Relaxed structures: Li2MgZnSb2

In Li2MgZnSb2, every Mg atom was replaced by Be or Ca. Each began in the structure of Li2MgZnSb2, and the atoms and the lattice relaxed within its symmetry.

Li2MgZnSb2 (P-4m2), relaxed in PBEsol (VASP):
{"group": "P-4m2", "cell": {"a": 4.568, "c": 6.465}, "sites": [["Li", "1a", 0, 0, 0], ["Li", "1c", 0.5, 0.5, 0.5], ["Mg", "1b", 0.5, 0.5, 0], ["Sb", "2g", 0, 0.5, 0.2618], ["Zn", "1d", 0, 0, 0.5]]}

Li2MgZnSb2 (P-4m2), relaxed in SOGGA (VASP):
{"group": "P-4m2", "cell": {"a": 4.55, "c": 6.445}, "sites": [["Li", "1a", 0, 0, 0], ["Li", "1c", 0.5, 0.5, 0.5], ["Mg", "1b", 0.5, 0.5, 0], ["Sb", "2g", 0, 0.5, 0.2626], ["Zn", "1d", 0, 0, 0.5]]}

Li2BeZnSb2 (P-4m2), relaxed in PBEsol (VASP):
{"group": "P-4m2", "cell": {"a": 4.349, "c": 6.141}, "sites": [["Be", "1b", 0.5, 0.5, 0], ["Li", "1a", 0, 0, 0], ["Li", "1c", 0.5, 0.5, 0.5], ["Sb", "2g", 0, 0.5, 0.2358], ["Zn", "1d", 0, 0, 0.5]]}

Li2BeZnSb2 (P-4m2), relaxed in SOGGA (VASP):
{"group": "P-4m2", "cell": {"a": 4.333, "c": 6.116}, "sites": [["Be", "1b", 0.5, 0.5, 0], ["Li", "1a", 0, 0, 0], ["Li", "1c", 0.5, 0.5, 0.5], ["Sb", "2g", 0, 0.5, 0.2359], ["Zn", "1d", 0, 0, 0.5]]}

Li2CaZnSb2 (P-4m2), relaxed in PBEsol (VASP):
{"group": "P-4m2", "cell": {"a": 4.713, "c": 6.773}, "sites": [["Ca", "1b", 0.5, 0.5, 0], ["Li", "1a", 0, 0, 0], ["Li", "1c", 0.5, 0.5, 0.5], ["Sb", "2g", 0, 0.5, 0.2785], ["Zn", "1d", 0, 0, 0.5]]}
